Relaxed crystal structures

RuAs (Pm-3m), relaxed in r2SCAN:
{"group": "Pm-3m", "cell": {"a": 3.057}, "sites": [["Ru", "1a", 0, 0, 0], ["As", "1b", 0.5, 0.5, 0.5]]}
